Relaxed structures: GaAs/In0.25Al0.5Ga0.25As0.1875P0.8125 on In0.25Al0.5Ga0.25As0.1875P0.8125(001)

Each layer is strained to the substrate's lattice, and an alloy is one quasirandom cell.

Bulk GaAs, strained in its (001) plane (GaAs), relaxed in r2SCAN+rVV10:
{"group": "I-4m2", "cell": {"a": 3.96, "c": 5.693}, "sites": [["As", "2d", 0, 0.5, 0.75], ["Ga", "2a", 0, 0, 0]]}

Bulk In0.25Al0.5Ga0.25As0.1875P0.8125, strained in its (001) plane (8 Al, 3 As, 4 Ga, 4 In and 13 P atoms), relaxed in r2SCAN+rVV10:
32
Lattice="7.9196 0 0 0 7.9196 0 0 0 11.1858" pbc="T T T"
Ga 3.983 0.047 0.646
In 7.895 0.044 0.638
Al 0.011 3.909 0.69
Ga 3.95 3.914 0.698
P 1.978 3.843 2.031
P 5.94 3.865 2.015
As 2.073 0.098 2.125
P 5.844 0.094 2.095
Al 1.993 2.042 3.541
Ga 5.913 2.004 3.495
In 1.993 5.865 3.541
In 5.92 5.916 3.505
P -0.001 2.003 4.857
P 3.952 2.021 4.886
P 3.967 5.919 5.081
P 7.908 5.919 5.058
Al 0.019 0.045 6.242
Ga 3.942 0.053 6.256
Al 0.01 3.914 6.321
Al 3.954 3.922 6.328
As 5.945 0.108 7.634
P 5.933 3.846 7.601
As 1.977 0.01 7.723
P 1.995 3.948 7.688
Al 1.997 2.041 9.094
Al 5.923 2.046 9.09
Al 2.003 5.876 9.111
In 5.924 5.879 9.085
P 7.915 2.1 10.365
P 3.965 2.003 10.451
P 0.094 5.82 10.5
P 3.879 5.922 10.581

A superlattice of the two layers (10 Al, 28 As, 31 Ga, 7 In and 20 P atoms), relaxed in r2SCAN:
96
Lattice="7.9196 0 0 0 7.9196 0 0 0 33.8599" pbc="T T T"
Ga 3.963 0.042 0.719
Ga 7.91 0.042 0.707
Ga 7.897 3.928 0.725
Ga 3.975 3.928 0.768
As 1.974 0.03 2.133
As 5.94 0.027 2.146
As 1.966 3.937 2.146
As 5.947 3.941 2.18
Ga 1.974 5.945 3.536
Ga 1.975 1.981 3.586
Ga 5.942 1.975 3.598
Ga 5.941 5.951 3.556
As 0.002 1.979 5.009
As 3.955 1.98 5.003
As 0.003 5.944 4.978
As 3.953 5.943 4.973
Ga 0.001 3.967 6.411
Ga 3.958 3.967 6.411
Ga 0.002 7.915 6.411
Ga 3.957 7.915 6.411
As 1.979 3.962 7.836
As 5.941 3.963 7.835
As 1.977 7.918 7.831
As 5.942 7.917 7.83
Ga 1.977 1.975 9.255
Ga 5.944 1.976 9.257
Ga 1.976 5.944 9.252
Ga 5.945 5.943 9.254
As 0.003 1.975 10.691
As 3.959 1.967 10.672
As 0.003 5.941 10.68
As 3.959 5.951 10.661
Ga 0.008 3.964 12.106
Ga 3.956 3.966 12.058
Ga 0.003 7.91 12.117
Ga 3.961 7.91 12.109
As 2.008 3.97 13.509
As 5.917 3.969 13.484
As 1.987 7.901 13.545
As 5.937 7.902 13.539
Ga 2.007 1.989 14.924
Ga 5.923 2.001 14.904
Ga 2.006 5.92 14.983
Ga 5.922 5.908 14.957
As 7.916 2.079 16.272
As 3.975 1.98 16.366
As 7.911 5.828 16.353
As 3.979 5.928 16.446
Ga 4.013 0.032 17.831
In 7.877 0.029 17.814
Al 7.915 3.912 17.848
Ga 3.969 3.915 17.852
P 1.979 3.856 19.166
P 5.942 3.858 19.19
As 2.075 0.083 19.273
P 5.851 0.095 19.294
Al 1.993 2.043 20.676
Ga 5.916 2.006 20.677
In 1.994 5.862 20.704
In 5.923 5.909 20.68
P 0.012 2.006 22.015
P 3.942 2.025 22.041
P 3.965 5.916 22.244
P 7.914 5.917 22.222
Al 0.023 0.047 23.395
Ga 3.936 0.055 23.41
Al 0.014 3.912 23.478
Al 3.95 3.92 23.485
P 5.933 3.846 24.749
As 5.945 0.111 24.78
P 1.994 3.95 24.842
As 1.975 0.01 24.877
Al 1.995 2.042 26.239
Al 5.922 2.047 26.235
In 5.922 5.88 26.231
Al 2 5.876 26.259
P 7.914 2.103 27.505
P 3.961 2.006 27.587
P 0.094 5.821 27.646
P 3.874 5.921 27.724
In 7.899 0.049 28.962
Ga 3.978 0.051 28.963
Al 0.012 3.907 29.016
Ga 3.943 3.912 29.023
P 5.937 3.865 30.33
As 2.075 0.112 30.45
P 5.839 0.098 30.4
P 1.974 3.838 30.364
Ga 5.909 2.002 31.801
In 1.992 5.874 31.849
In 5.912 5.924 31.802
Al 1.992 2.043 31.885
P 3.972 2.014 33.211
P 7.893 1.994 33.169
P 7.899 5.937 33.339
P 3.968 5.922 33.381
